Relaxed crystal structures

La4GaTe3 (P2/c), relaxed in r2SCAN+rVV10:
{"group": "P2/c", "cell": {"a": 7.933, "b": 9.116, "c": 7.859, "beta": 109.43}, "sites": [["La", "4g", 0.2333, 0.1165, 0.0008], ["La", "4g", 0.2393, 0.3618, 0.4879], ["Ga", "2e", 0, 0.1281, 0.25], ["Te", "2e", 0, 0.6234, 0.25], ["Te", "2f", 0.5, 0.3775, 0.25], ["Te", "2f", 0.5, 0.8743, 0.25]]}

Nd4SbTe3 (Pm-3m), relaxed in r2SCAN+rVV10:
{"group": "Pm-3m", "cell": {"a": 6.345}, "sites": [["Nd", "1b", 0.5, 0.5, 0.5], ["Nd", "3d", 0.5, 0, 0], ["Sb", "1a", 0, 0, 0], ["Te", "3c", 0, 0.5, 0.5]]}

In4SbTe3 (Pm-3m), relaxed in r2SCAN+rVV10:
{"group": "Pm-3m", "cell": {"a": 6.156}, "sites": [["In", "1b", 0.5, 0.5, 0.5], ["In", "3d", 0.5, 0, 0], ["Sb", "1a", 0, 0, 0], ["Te", "3c", 0, 0.5, 0.5]]}

KPo4Te3 (Pm-3m), relaxed in r2SCAN+rVV10:
{"group": "Pm-3m", "cell": {"a": 6.555}, "sites": [["Po", "1b", 0.5, 0.5, 0.5], ["Po", "3c", 0, 0.5, 0.5], ["K", "1a", 0, 0, 0], ["Te", "3d", 0.5, 0, 0]]}

KPo4Te3 (Pm-3m), relaxed in PBEsol:
{"group": "Pm-3m", "cell": {"a": 6.51}, "sites": [["Po", "1b", 0.5, 0.5, 0.5], ["Po", "3c", 0, 0.5, 0.5], ["K", "1a", 0, 0, 0], ["Te", "3d", 0.5, 0, 0]]}

KPo4Te3 (R-3m), relaxed in r2SCAN+rVV10:
{"group": "R-3m", "cell": {"a": 4.447, "c": 50.812}, "sites": [["K", "3a", 0, 0, 0], ["Po", "6c", 0, 0, 0.1244], ["Po", "6c", 0, 0, 0.2466], ["Te", "6c", 0, 0, 0.3807], ["Te", "3b", 0, 0, 0.5]]}

KPo4Te3 (P4/mmm), relaxed in r2SCAN+rVV10:
{"group": "P4/mmm", "cell": {"a": 4.638, "c": 13.234}, "sites": [["K", "1a", 0, 0, 0], ["Te", "1c", 0.5, 0.5, 0], ["Te", "2g", 0, 0, 0.2613], ["Po", "2h", 0.5, 0.5, 0.2365], ["Po", "1b", 0, 0, 0.5], ["Po", "1d", 0.5, 0.5, 0.5]]}

LiPo4Te3 (Pm-3m), relaxed in r2SCAN+rVV10:
{"group": "Pm-3m", "cell": {"a": 6.431}, "sites": [["Po", "1b", 0.5, 0.5, 0.5], ["Po", "3c", 0, 0.5, 0.5], ["Li", "1a", 0, 0, 0], ["Te", "3d", 0.5, 0, 0]]}

LiPo4Te3 (P3121), relaxed in r2SCAN+rVV10:
{"group": "P3_121", "cell": {"a": 9.092, "c": 11.218}, "sites": [["Li", "3a", 0.3339, 0, "1/3"], ["Po", "3a", 0.8392, 0, "1/3"], ["Po", "6c", 0.3415, 0.5008, 0.328], ["Po", "3b", 0.3421, 0, "5/6"], ["Te", "3b", 0.8428, 0, "5/6"], ["Te", "6c", 0.3337, 0.4954, 0.8337]]}

SrPo4Te3 (Pm-3m), relaxed in PBEsol:
{"group": "Pm-3m", "cell": {"a": 6.538}, "sites": [["Po", "1b", 0.5, 0.5, 0.5], ["Po", "3c", 0, 0.5, 0.5], ["Sr", "1a", 0, 0, 0], ["Te", "3d", 0.5, 0, 0]]}

SrPo4Te3 (P3121), relaxed in r2SCAN+rVV10:
{"group": "P3_121", "cell": {"a": 9.191, "c": 12.101}, "sites": [["Sr", "3a", 0.3363, 0, "1/3"], ["Po", "3a", 0.8423, 0, "1/3"], ["Po", "6c", 0.3492, 0.4982, 0.3315], ["Po", "3b", 0.3644, 0, "5/6"], ["Te", "3b", 0.874, 0, "5/6"], ["Te", "6c", 0.3441, 0.4869, 0.8239]]}

LiPo4Te3 (Pbam), relaxed in r2SCAN+rVV10:
{"group": "Pbam", "cell": {"a": 8.997, "b": 18.313, "c": 6.484}, "sites": [["Li", "4g", 0.7559, 0.8743, 0], ["Po", "4g", 0.2571, 0.8756, 0], ["Te", "2a", 0, 0, 0], ["Te", "2c", 0, 0.5, 0], ["Te", "4g", 0.0077, 0.2528, 0], ["Te", "4h", 0.7415, 0.875, 0.5], ["Po", "4h", 0.244, 0.8747, 0.5], ["Po", "2b", 0, 0, 0.5], ["Po", "2d", 0, 0.5, 0.5], ["Po", "4h", 0.9931, 0.253, 0.5]]}

LiPo4Te3 (P4/nmm), relaxed in r2SCAN+rVV10:
{"group": "P4/nmm", "origin": 2, "cell": {"a": 4.552, "c": 26.133}, "sites": [["Li", "2a", 0.75, 0.25, 0], ["Te", "2c", 0.25, 0.25, 0.0557], ["Po", "2c", 0.25, 0.25, 0.167], ["Po", "2c", 0.25, 0.25, 0.2961], ["Te", "2c", 0.25, 0.25, 0.4387], ["Po", "2c", 0.25, 0.25, 0.5689], ["Po", "2c", 0.25, 0.25, 0.6921], ["Te", "2c", 0.25, 0.25, 0.8268]]}

LiPo4Te3 (Immm), relaxed in r2SCAN+rVV10:
{"group": "Immm", "cell": {"a": 6.398, "b": 6.457, "c": 12.905}, "sites": [["Li", "2a", 0, 0, 0], ["Te", "2b", 0, 0.5, 0.5], ["Po", "2c", 0.5, 0.5, 0], ["Po", "2d", 0.5, 0, 0.5], ["Te", "4i", 0, 0, 0.2523], ["Po", "4j", 0.5, 0, 0.2479]]}
